Relaxed structures from a DFT study of randomly placed interstitial O atoms in Cu (Fm-3m); 12.0 per 100 lattice sites

They can include metastable forms, forms that only their symmetry keeps from distorting, and reference structures, such as a clean host or a free molecule. Many lattices were held, and may come from another functional. Learned potentials proposed many of the starting structures, and made any amorphous part.

A periodic cell (208 Cu and 25 O atoms), relaxed in PBEsol with the lattice free:
233
Lattice="3.7043 -9.1951 9.2613 3.6693 -7.3681 -11.1116 12.9417 5.535 0.0272" pbc="T T T"
Cu 7.395 -5.503 -9.465
Cu 5.601 -7.39 -9.331
Cu 11.017 -5.565 -9.293
Cu 9.212 -3.715 -9.312
Cu 12.792 -3.747 -9.287
Cu 14.642 -2.026 -9.297
Cu 16.604 -3.776 -9.071
Cu 5.581 -9.309 -7.628
Cu 11.027 -7.419 -7.56
Cu 14.675 -3.769 -7.574
Cu 12.751 -2.033 -7.558
Cu 7.419 -7.623 -7.459
Cu 3.734 -7.515 -7.536
Cu 9.383 -5.56 -7.474
Cu 12.836 -5.572 -7.453
Cu 10.982 -3.74 -7.496
Cu 7.378 -3.578 -7.537
O 7.39 -5.615 -7.441
Cu 16.622 -5.578 -7.384
Cu 5.516 -5.542 -7.444
Cu 14.676 -0.037 -7.392
O 3.645 -5.52 -7.316
Cu 10.845 -1.866 -5.737
Cu 5.567 -11.235 -5.605
Cu 9.266 -11.162 -5.593
Cu 7.606 -9.376 -5.575
Cu 11 -9.425 -5.622
O 5.591 -9.077 -5.633
Cu 9.119 -7.457 -5.636
Cu 16.597 -7.354 -5.555
Cu 13.046 -7.344 -5.615
Cu 14.774 -5.679 -5.575
Cu 11.005 -5.478 -5.574
Cu 12.714 -3.846 -5.65
Cu 16.653 -3.766 -5.573
Cu 9.257 -3.739 -5.598
Cu 7.554 -2.008 -5.623
O 11.093 -7.473 -5.499
Cu 7.461 -5.501 -5.545
Cu 5.555 -3.809 -5.462
O 14.772 -3.689 -5.543
O 12.872 -1.843 -5.515
Cu 5.5 -7.148 -5.365
Cu 1.941 -3.625 -5.395
O 14.696 0.073 -5.435
Cu 12.626 0.247 -5.397
Cu 15.017 -1.809 -5.341
Cu 3.818 -5.463 -5.241
O 12.912 -10.982 -3.77
Cu 9.28 -12.881 -3.726
Cu 7.46 -11.118 -3.745
Cu 10.941 -11.091 -3.697
Cu 14.876 -10.919 -3.716
Cu 5.576 -9.302 -3.742
Cu 9.289 -9.296 -3.699
Cu 16.595 -9.118 -3.702
Cu 12.912 -9.008 -3.698
Cu 7.542 -7.625 -3.703
Cu 14.777 -7.34 -3.719
Cu 18.489 -7.322 -3.735
O 7.429 -5.658 -3.663
Cu 16.612 -5.578 -3.699
Cu 12.935 -5.532 -3.702
Cu 9.021 -2.05 -3.65
O 9.154 -0.013 -3.722
Cu 9.412 -5.47 -3.614
Cu 11.141 -3.838 -3.632
Cu 7.259 -3.592 -3.57
O 11.028 -1.874 -3.645
Cu 7.19 -0.007 -3.646
Cu 3.717 -7.355 -3.504
Cu 11.03 -7.348 -3.514
Cu 5.4 -5.451 -3.485
Cu 14.798 -3.716 -3.502
Cu 3.759 -3.618 -3.503
Cu 13.101 -1.867 -3.473
Cu 5.495 -1.816 -3.465
Cu 11.234 0.005 -3.42
Cu 14.907 0.033 -3.383
Cu 13.143 1.887 -3.443
Cu 18.459 -9.057 -2.021
Cu 12.94 -7.287 -1.982
Cu 9.337 -14.67 -1.938
Cu 11.107 -12.878 -1.888
Cu 7.453 -12.844 -1.927
Cu 5.579 -11.2 -1.946
Cu 9.268 -11.09 -1.888
Cu 16.512 -11.015 -1.854
Cu 7.595 -9.289 -1.869
O 5.562 -9.198 -1.862
Cu 11.059 -9.234 -1.863
Cu 14.719 -9.146 -1.92
Cu 16.606 -7.303 -1.913
Cu 14.772 -5.5 -1.863
O 9.217 1.886 -1.877
Cu 13.164 3.782 -1.863
Cu 14.724 -12.9 -1.824
Cu 12.92 -11.075 -1.761
Cu 9.277 -7.411 -1.818
Cu 7.403 -5.506 -1.781
Cu 11.1 -5.488 -1.781
Cu 12.953 -3.72 -1.789
Cu 16.502 -3.701 -1.773
Cu 5.524 0.019 -1.775
Cu 13.089 -0.019 -1.823
Cu 5.504 -7.222 -1.731
Cu 3.714 -5.503 -1.701
Cu 5.518 -3.65 -1.697
Cu 9.218 -3.656 -1.741
Cu 1.977 -3.636 -1.738
Cu 7.312 -1.871 -1.731
Cu 14.831 -1.867 -1.718
Cu 3.757 -1.799 -1.718
Cu 11.064 -1.919 -1.636
Cu 9.114 -0.184 -1.648
Cu 11.211 1.826 -1.592
Cu 7.626 -14.67 -0.233
Cu 16.408 -9.182 -0.242
Cu 9.291 -12.839 -0.118
Cu 11.078 -11.062 -0.078
Cu 14.697 -11.074 -0.051
Cu 7.426 -11.023 -0.072
Cu 12.854 -9.343 -0.078
O 18.542 -9.257 -0.06
Cu 14.887 -7.237 -0.127
Cu 18.5 -7.231 -0.102
Cu 9.278 -9.252 -0.031
Cu 7.481 -7.581 -0.02
Cu 10.923 -7.38 0.003
O 12.925 -7.359 -0.008
Cu 9.403 -5.468 0.018
Cu 16.646 -5.46 -0.034
Cu 14.787 -3.66 0.049
Cu 12.945 -2 0.008
Cu 3.76 0.012 0.018
Cu 5.547 1.834 0.009
Cu 10.829 3.679 0.032
Cu 3.692 -7.372 0.056
O 7.412 -5.603 0.093
Cu 5.388 -5.502 0.091
Cu 12.885 -5.333 0.056
Cu 3.728 -3.666 0.085
Cu 7.37 -3.557 0.101
Cu 11.056 -3.647 0.084
Cu 9.189 -1.882 0.108
Cu 2.028 -1.833 0.062
Cu 5.54 -1.843 0.075
Cu 10.885 -0.068 0.092
Cu 7.318 -0.044 0.065
O 12.887 0.013 0.136
Cu 14.963 0.029 0.069
Cu 9.153 1.785 0.138
Cu 13.009 1.898 0.077
O 12.855 3.789 0.093
Cu 5.568 -9.148 0.151
Cu 5.578 -11.07 1.644
Cu 7.475 -12.732 1.694
Cu 12.86 -11.082 1.749
Cu 9.266 -11.041 1.656
Cu 16.57 -7.204 1.675
Cu 14.747 -5.462 1.711
Cu 7.445 -9.169 1.844
Cu 11.016 -9.235 1.795
Cu 14.481 -9.203 1.807
O 16.461 -9.172 1.791
Cu 9.25 -7.351 1.833
Cu 16.642 -3.62 1.755
Cu 3.761 -1.895 1.831
Cu 14.774 -1.74 1.819
Cu 5.534 -0.029 1.829
Cu 5.601 -7.318 1.86
Cu 3.722 -5.522 1.896
Cu 11.008 -5.437 1.856
Cu 1.921 -3.75 1.869
Cu 5.556 -3.71 1.888
Cu 9.227 -3.644 1.899
Cu 12.862 -3.594 1.854
Cu 7.367 -1.86 1.879
Cu 11.043 -1.817 1.895
Cu 9.179 -0.018 1.88
Cu 10.994 1.799 1.874
Cu 12.679 -7.329 1.953
Cu 7.426 -5.497 2.047
Cu 12.918 0.021 2.088
Cu 14.503 -7.422 3.514
Cu 14.633 -3.408 3.524
Cu 12.736 -9.219 3.567
Cu 12.691 -5.417 3.628
Cu 5.565 -1.937 3.641
O 5.546 -10.962 3.687
Cu 7.434 -10.979 3.707
O 9.302 -11.014 3.726
Cu 9.232 -9.014 3.702
Cu 7.5 -7.266 3.745
Cu 10.939 -7.285 3.66
Cu 3.736 -7.196 3.709
Cu 16.574 -5.775 3.672
Cu 5.583 -5.535 3.712
Cu 9.258 -5.47 3.702
O 14.674 -5.441 3.722
Cu 3.741 -3.752 3.69
Cu 7.396 -3.7 3.682
Cu 11.055 -3.583 3.675
O 16.694 -3.635 3.737
Cu 9.225 -1.809 3.658
Cu 12.868 -1.771 3.718
Cu 11.045 0.014 3.687
Cu 14.807 0.001 3.708
Cu 5.763 -8.899 3.781
Cu 12.607 -7.167 5.373
Cu 9.247 -3.61 5.356
Cu 3.767 -5.511 5.547
Cu 7.469 -5.49 5.542
Cu 11 -5.381 5.526
Cu 12.801 -3.578 5.533
Cu 11.092 -1.767 5.531
Cu 7.493 -9.103 5.625
Cu 9.273 -7.299 5.583
O 14.831 -7.32 5.562
Cu 5.674 -7.244 5.621
O 14.832 -3.581 5.643
Cu 14.782 -1.618 5.583
Cu 3.965 -9.07 5.749
Cu 5.733 -10.974 5.775
Cu 14.891 -5.453 5.896
Cu 5.732 -9.11 7.442
Cu 7.474 -7.302 7.414
Cu 3.774 -7.239 7.393
Cu 9.261 -5.609 7.422
Cu 12.809 -5.34 7.436
Cu 10.938 -7.368 7.48
Cu 14.737 -3.599 7.635
Cu 3.841 -8.977 9.116

A periodic cell (208 Cu and 25 O atoms), relaxed in PBEsol with the lattice free:
233
Lattice="3.7513 -7.4057 -10.9319 -11.2022 3.7465 -7.2998 7.4398 11.1158 -3.6695" pbc="T T T"
Cu 0.16 5.616 -20.125
Cu -1.668 1.944 -18.699
Cu 0.191 3.729 -18.432
Cu -3.855 -0.018 -18.281
Cu 1.916 5.593 -18.349
Cu 0.083 7.393 -18.336
Cu -7.424 -3.643 -18.187
Cu -5.767 -1.832 -18.245
Cu -1.563 5.562 -18.147
O -2.971 4.165 -17.406
Cu -3.564 2.095 -17.241
Cu -1.898 0.443 -16.808
Cu -5.818 0.122 -16.647
Cu 0.309 1.895 -16.564
Cu 3.601 1.938 -16.568
Cu -1.364 3.5 -16.603
Cu 1.887 3.771 -16.575
O -0.129 -0.249 -16.469
Cu 5.357 3.724 -16.515
Cu -3.794 5.564 -16.525
Cu 0.181 5.575 -16.472
Cu 3.667 5.575 -16.52
Cu -1.583 7.321 -16.453
Cu 1.925 7.384 -16.497
Cu 0.171 9.113 -16.456
Cu -5.554 -3.701 -16.435
Cu -7.485 -1.829 -16.42
O -2.052 9.221 -16.333
Cu -3.372 -1.575 -15.938
O -4.368 2.438 -15.556
Cu -3.554 0.834 -14.917
O -5.437 -0.072 -14.753
Cu -7.576 0.145 -14.79
Cu 3.596 3.748 -14.826
Cu -5.599 -2.023 -14.65
Cu 5.253 1.879 -14.673
O -1.997 3.743 -14.699
Cu 0.262 3.741 -14.669
Cu 5.474 5.452 -14.676
Cu -1.671 5.667 -14.653
Cu 0.148 7.387 -14.698
Cu 3.616 7.399 -14.651
Cu -3.701 -3.785 -14.644
Cu 1.847 -1.995 -14.562
Cu 3.547 -0.076 -14.587
Cu 1.876 1.832 -14.643
Cu -1.391 1.854 -14.598
Cu 1.909 5.595 -14.626
Cu -3.753 7.249 -14.57
Cu 1.926 9.168 -14.602
Cu 0.092 -3.874 -14.541
Cu -1.47 -2.099 -14.497
Cu 0.169 -0.052 -14.452
Cu -5.929 2.146 -14.477
Cu -3.944 4.029 -14.455
Cu 7.457 3.935 -14.408
Cu -1.914 9.293 -14.369
Cu -0.122 10.933 -14.395
O -2.9 -0.82 -14.236
Cu 7.002 1.951 -13.051
Cu 5.311 -0.02 -12.97
Cu -1.879 -3.849 -12.897
Cu -5.292 0.147 -12.865
Cu -7.63 2.131 -12.865
Cu 1.898 -3.786 -12.754
Cu -3.721 -1.974 -12.79
Cu 3.609 -1.921 -12.823
Cu 1.883 -0.062 -12.755
O -7.447 -0.025 -12.8
Cu -1.738 0.095 -12.817
Cu 3.575 1.721 -12.796
O 3.695 3.712 -12.847
Cu 0.079 5.416 -12.754
Cu 0.057 -5.462 -12.731
Cu 0.148 -1.936 -12.719
Cu 0.147 1.862 -12.749
O 8.914 1.859 -12.688
Cu -3.66 2.069 -12.68
Cu 1.752 3.72 -12.741
Cu -1.794 3.77 -12.694
Cu 9.379 3.828 -12.748
Cu -5.695 3.86 -12.708
Cu 5.641 3.907 -12.737
Cu 3.709 5.726 -12.734
Cu 7.463 5.652 -12.715
O 0.016 7.397 -12.681
O -3.743 7.512 -12.71
Cu 2.02 7.466 -12.727
Cu 3.711 9.236 -12.738
Cu -1.881 11.21 -12.733
Cu -3.78 5.469 -12.574
Cu -5.813 7.371 -12.648
Cu -1.858 7.389 -12.649
Cu 5.553 7.455 -12.585
Cu 0.065 9.394 -12.625
Cu -3.818 9.486 -12.64
Cu 7.468 -0.061 -11.799
Cu 5.422 -1.959 -11.145
Cu -1.835 -1.722 -11.053
Cu 0.067 -0.029 -11.108
Cu -1.754 1.89 -11.117
Cu 7.412 3.779 -11.121
Cu 7.443 7.458 -11.052
Cu 3.645 -3.716 -10.987
Cu -3.508 0.024 -11.023
Cu 3.586 -0.011 -10.954
O -5.477 0.064 -10.973
Cu 5.409 2.023 -10.998
Cu -1.809 5.5 -10.977
Cu 9.385 5.546 -11.015
Cu -1.816 9.425 -11.02
Cu 0.032 11.222 -10.982
Cu -3.626 11.289 -11.008
Cu -1.853 13.058 -10.975
Cu 1.932 -5.561 -10.907
Cu 0.203 -3.751 -10.936
O -1.789 -3.676 -10.898
Cu 1.89 -1.891 -10.946
O 5.628 0.022 -10.864
O -7.473 1.849 -10.92
Cu 1.883 1.869 -10.944
Cu -5.46 2.133 -10.934
Cu 0.082 3.719 -10.944
Cu -3.702 3.765 -10.881
Cu -7.548 3.87 -10.89
Cu -5.675 5.521 -10.856
Cu 1.918 5.594 -10.904
Cu 5.471 5.621 -10.895
Cu 3.717 7.458 -10.908
Cu 1.932 9.312 -10.891
Cu -9.484 1.994 -10.834
Cu 3.649 3.769 -10.825
Cu -5.668 9.168 -10.836
Cu -3.881 7.318 -10.682
Cu 0.157 7.439 -10.676
Cu -3.612 9.396 -9.361
Cu -5.377 11.137 -9.387
Cu -1.868 7.651 -9.327
Cu 0.02 9.455 -9.264
Cu -1.802 11.222 -9.254
Cu 3.618 -1.804 -9.162
Cu 1.854 11.172 -9.158
Cu 0.012 12.969 -9.165
Cu 1.867 -3.72 -9.123
Cu 0.032 -1.983 -9.144
O -0.056 0.003 -9.114
Cu 1.944 0.018 -9.14
O -1.857 1.841 -9.125
Cu -3.855 1.895 -9.064
Cu 3.567 1.895 -9.069
Cu 0.229 2.033 -9.121
Cu -5.614 3.745 -9.053
Cu -1.807 3.732 -9.109
Cu 1.921 3.749 -9.062
O 7.194 3.68 -9.135
Cu -9.364 3.758 -9.055
Cu -7.552 5.533 -9.123
Cu 0.238 5.492 -9.09
Cu -5.718 7.264 -9.065
Cu 2.01 7.442 -9.118
O 7.398 7.478 -9.055
Cu -7.549 8.969 -9.149
Cu 3.714 9.317 -9.095
Cu -2.056 -0.201 -9.043
Cu -5.504 -0.013 -8.955
Cu -7.455 1.919 -8.977
Cu 5.219 3.703 -8.986
Cu -3.863 5.488 -9.029
Cu 3.67 5.595 -9.029
Cu 7.065 5.581 -8.955
Cu 5.356 7.458 -9.045
Cu 5.333 0.211 -8.934
O -1.785 5.666 -8.949
Cu 0.058 7.613 -7.744
Cu -3.689 7.567 -7.628
Cu -1.825 9.351 -7.511
Cu 3.698 11.153 -7.454
Cu 1.828 9.349 -7.396
Cu -0.039 11.156 -7.422
Cu 1.828 12.936 -7.366
Cu 1.819 -1.778 -7.333
Cu 3.553 0.12 -7.254
Cu -5.58 1.857 -7.267
Cu -7.421 3.582 -7.276
Cu -3.793 3.614 -7.259
Cu 3.657 7.479 -7.325
Cu -1.902 -1.832 -7.192
Cu -3.726 0.007 -7.212
Cu 1.819 1.869 -7.212
Cu 5.384 1.897 -7.162
Cu 0.088 3.643 -7.212
Cu 3.603 3.677 -7.156
Cu -5.526 5.502 -7.239
Cu 1.877 5.506 -7.228
Cu 5.535 9.316 -7.239
Cu -0.019 0.03 -7.135
Cu -1.852 1.86 -7.121
Cu -1.852 5.227 -7.056
Cu 5.389 5.583 -7.104
Cu 7.37 7.491 -7.045
O -7.558 5.481 -6.774
O -0.108 7.176 -5.852
Cu -1.967 7.311 -5.57
Cu 1.869 -3.511 -5.481
Cu -3.733 1.834 -5.468
Cu -0.054 -1.643 -5.384
Cu -1.889 0.027 -5.419
Cu 1.774 0.073 -5.405
Cu -0.015 1.816 -5.388
Cu 3.607 1.829 -5.388
Cu -1.833 3.527 -5.351
Cu -5.574 3.605 -5.428
Cu 1.797 3.6 -5.369
Cu -3.661 5.203 -5.431
Cu 1.731 7.368 -5.436
Cu 7.435 9.355 -5.432
O 3.61 11.067 -5.447
Cu 5.674 11.13 -5.444
Cu -0.02 5.255 -5.32
Cu 3.609 5.316 -5.311
O 3.638 7.349 -5.275
Cu 5.669 7.472 -5.299
Cu 3.619 9.227 -5.263
Cu 5.695 9.396 -3.683
Cu -0.04 0.021 -3.571
Cu -1.858 1.775 -3.591
Cu 1.784 1.796 -3.559
Cu 3.639 3.537 -3.58
Cu -0.039 3.569 -3.556
Cu 1.757 5.39 -3.551
Cu 3.637 7.163 -3.312
Cu -0.041 1.794 -1.784
Cu 1.749 3.58 -1.801

A periodic cell (208 Cu and 25 O atoms), relaxed in PBEsol with the lattice free:
233
Lattice="-0.0165 7.4082 11.0393 -0.0687 -11.0548 7.3212 14.8498 0.0532 -0.0575" pbc="T T T"
O 9.214 0.031 0.005
Cu 11.286 0.056 -0.011
Cu 14.807 -1.794 1.645
Cu 3.649 -1.822 1.848
Cu 7.237 -1.827 1.81
O 9.225 -1.788 1.825
Cu 11.239 -1.827 1.763
Cu 1.822 -0.03 1.84
Cu 12.988 0.011 1.795
Cu 5.508 0.007 1.852
Cu 9.317 0.206 2.007
Cu 7.424 -3.676 3.487
Cu 12.936 -5.465 3.619
Cu 11.143 -3.671 3.626
Cu 3.614 -3.63 3.641
Cu 5.516 -1.751 3.617
Cu 12.817 -1.839 3.634
O 14.82 -1.757 3.636
Cu 3.696 0.045 3.65
Cu 7.374 0.044 3.619
Cu 11.174 -0.004 3.625
Cu 13.011 1.795 3.576
Cu 5.526 1.852 3.634
Cu 5.487 -5.556 3.749
Cu 1.723 -5.487 3.71
Cu 14.755 -3.772 3.657
Cu 1.991 -1.768 3.68
Cu 0.037 0.171 3.653
Cu 1.859 1.845 3.672
Cu 9.283 1.793 3.697
Cu 9.35 -1.862 3.782
Cu 5.392 -3.599 5.243
Cu 1.636 -7.363 5.315
Cu 11.198 1.72 5.3
Cu 7.356 1.848 5.296
Cu 13.143 3.616 5.327
Cu 3.684 -5.496 5.442
Cu 14.684 -5.528 5.402
Cu 1.843 -3.675 5.374
Cu 12.885 -3.671 5.442
Cu 3.747 -1.725 5.418
Cu 7.428 -1.666 5.378
Cu 9.299 -0.016 5.412
Cu 13.002 0.016 5.43
Cu 5.554 0.069 5.416
Cu 3.69 1.909 5.427
O 7.522 -7.405 5.522
Cu 12.923 -7.351 5.483
Cu 5.449 -7.314 5.468
Cu 9.507 -7.301 5.511
Cu 7.485 -5.533 5.482
Cu 11.154 -5.472 5.471
O 7.437 -3.668 5.483
Cu 9.473 -3.681 5.501
Cu 11.148 -1.813 5.482
Cu 1.911 0.098 5.453
Cu 0.039 1.783 5.501
Cu 1.779 3.628 5.473
O 11.114 3.75 5.49
Cu -0.017 -1.825 5.562
Cu 14.577 -3.885 7.17
Cu 2.061 -1.585 7.223
Cu 5.631 -1.618 7.209
Cu 3.767 0.136 7.217
Cu 5.395 1.977 7.229
Cu 1.547 -9.447 7.28
O 3.601 -9.262 7.316
Cu 12.937 -9.223 7.296
O 1.837 -7.419 7.299
Cu 11.157 -7.355 7.336
Cu 14.62 -7.381 7.259
Cu 3.874 -7.221 7.335
Cu 1.809 -5.556 7.255
Cu 12.861 -5.555 7.265
Cu 11.164 -3.659 7.335
Cu 3.768 -3.634 7.304
O 5.633 -3.641 7.291
Cu 9.365 -1.826 7.299
Cu 12.853 -1.79 7.303
Cu 7.558 -0.138 7.274
Cu 11.136 -0.09 7.278
Cu 13.148 1.698 7.273
Cu 1.863 1.839 7.323
O 7.382 1.86 7.281
Cu 9.266 1.852 7.295
Cu 7.337 3.872 7.339
Cu 5.615 -9.2 7.423
Cu 9.325 -9.038 7.353
Cu 5.628 -5.626 7.418
Cu 9.4 -5.496 7.367
O 1.912 -3.704 7.419
O 0.008 -1.91 7.428
Cu 0.079 0.111 7.374
O 11.132 1.905 7.354
Cu 0.127 3.592 7.364
Cu 3.589 3.614 7.365
O 13.008 3.725 7.36
Cu 7.408 -7.374 7.54
Cu 7.702 -3.677 7.512
Cu 10.966 4.006 7.548
Cu 9.343 -7.314 9.045
Cu 3.916 -1.614 8.95
Cu 5.713 0.082 9.031
Cu 3.714 1.868 9.035
Cu 11.139 -9.207 9.142
Cu 14.742 -9.237 9.068
Cu 12.94 -7.42 9.075
Cu 14.618 -5.687 9.076
Cu 11.195 -5.473 9.139
Cu 7.551 -1.772 9.121
Cu 11.146 -1.795 9.139
Cu 1.905 -0.003 9.083
Cu 9.322 0.013 9.14
Cu 7.343 -9.21 9.206
Cu 5.544 -7.383 9.211
Cu 3.831 -5.642 9.153
Cu 7.49 -5.496 9.181
Cu 9.404 -3.623 9.175
Cu 12.876 -3.628 9.176
Cu 12.945 0.1 9.188
Cu -0.024 1.842 9.236
Cu 1.783 3.691 9.212
Cu 5.493 3.726 9.193
Cu 9.213 3.714 9.196
Cu 7.281 5.505 9.231
Cu 14.799 5.555 9.196
Cu 3.624 -9.238 9.291
Cu 1.692 -7.449 9.292
O 0.096 -3.818 9.286
Cu 5.697 -3.578 9.29
Cu 7.497 1.91 9.269
Cu 11.104 1.936 9.325
Cu 12.971 3.769 9.33
Cu 3.592 5.492 9.263
Cu 11.149 5.657 9.272
Cu 1.952 -3.008 9.354
Cu 14.698 -1.596 9.368
O 2.8 -4.621 10.383
Cu 11.292 -7.339 10.799
Cu 11.092 0.045 10.833
Cu 5.705 1.817 10.816
Cu 9.208 5.391 10.84
Cu 14.699 -7.488 10.902
Cu 5.644 -5.474 10.912
Cu 9.322 -5.336 10.925
Cu 7.511 -3.611 10.917
Cu 3.843 -3.059 10.902
Cu 9.31 -1.783 10.941
Cu 5.794 -1.688 10.887
Cu 3.929 -0.149 10.871
Cu 7.527 0.064 10.901
Cu 3.622 -7.423 10.957
Cu 7.223 -7.351 10.983
O 9.199 -7.297 11.012
Cu 12.975 -5.496 10.985
Cu 11.172 -3.616 10.963
Cu 12.888 -1.74 11.018
O 3.674 1.868 10.999
Cu 9.283 1.931 10.992
Cu 12.977 1.948 11.004
Cu 7.346 3.727 11.002
Cu 11.134 3.764 10.998
Cu 14.774 3.794 11.011
Cu 5.47 5.535 11.034
Cu 12.97 5.603 11.008
Cu 3.596 7.197 11.029
Cu 7.191 7.356 11.05
Cu 14.76 7.379 10.981
Cu 1.344 -5.715 11.057
Cu 14.625 -3.565 11.147
O 1.877 0.042 11.064
Cu 14.683 0.147 11.057
Cu 1.63 2.063 11.105
Cu 3.616 3.852 11.076
Cu 1.764 5.523 11.051
Cu 1.661 -1.866 11.448
Cu 3.459 -5.185 12.15
Cu 5.641 -3.554 12.521
Cu 9.28 -3.621 12.627
Cu 5.452 -7.304 12.704
Cu 7.497 -1.761 12.742
Cu 5.722 -0.033 12.747
Cu 7.313 -5.447 12.762
Cu 11.138 -5.33 12.804
Cu 11.137 -1.933 12.818
Cu 3.829 -1.612 12.768
Cu 9.127 0.091 12.781
O 11.083 0.074 12.804
O 5.486 1.926 12.828
Cu 7.512 1.927 12.802
Cu 11.158 2.069 12.812
Cu 9.275 3.626 12.822
Cu 12.958 3.779 12.824
Cu 14.663 -5.533 12.873
Cu 12.921 -3.64 12.864
Cu 14.604 -1.761 12.895
Cu 13.051 0.136 12.853
Cu 14.74 1.987 12.854
Cu 1.738 3.786 12.933
Cu 5.48 3.893 12.903
Cu 9.04 -7.165 13.011
Cu 1.46 -3.729 12.951
Cu 3.425 1.944 13.029
Cu 1.643 0.092 13.088
O 3.6 -5.606 13.958
O 5.359 -3.615 14.502
Cu 7.438 0.081 14.534
Cu 7.242 -3.637 14.631
O 9.125 -3.519 14.635
Cu 5.661 -1.591 14.617
Cu 9.328 1.905 14.646
Cu 1.59 -5.589 14.739
Cu 5.489 -5.644 14.716
Cu 12.93 -5.362 14.732
Cu 3.27 -3.803 14.681
Cu 14.671 -3.653 14.724
Cu 11.222 -3.623 14.695
Cu 1.46 -1.858 14.709
O 3.462 -1.862 14.655
Cu 12.903 -1.778 14.7
Cu 9.353 -1.54 14.669
Cu 14.652 0.083 14.683
Cu 3.59 0.179 14.744
Cu 9.072 -5.521 14.816
Cu 11.189 0.11 14.804
Cu 1.618 -3.763 16.541
Cu 12.908 -3.624 16.526
Cu 9.216 -3.531 16.513
Cu 3.651 -1.821 16.504
Cu 11.163 -1.768 16.529
Cu 14.655 -1.802 16.49
Cu 5.416 -3.755 16.596
Cu 7.179 -1.952 16.594
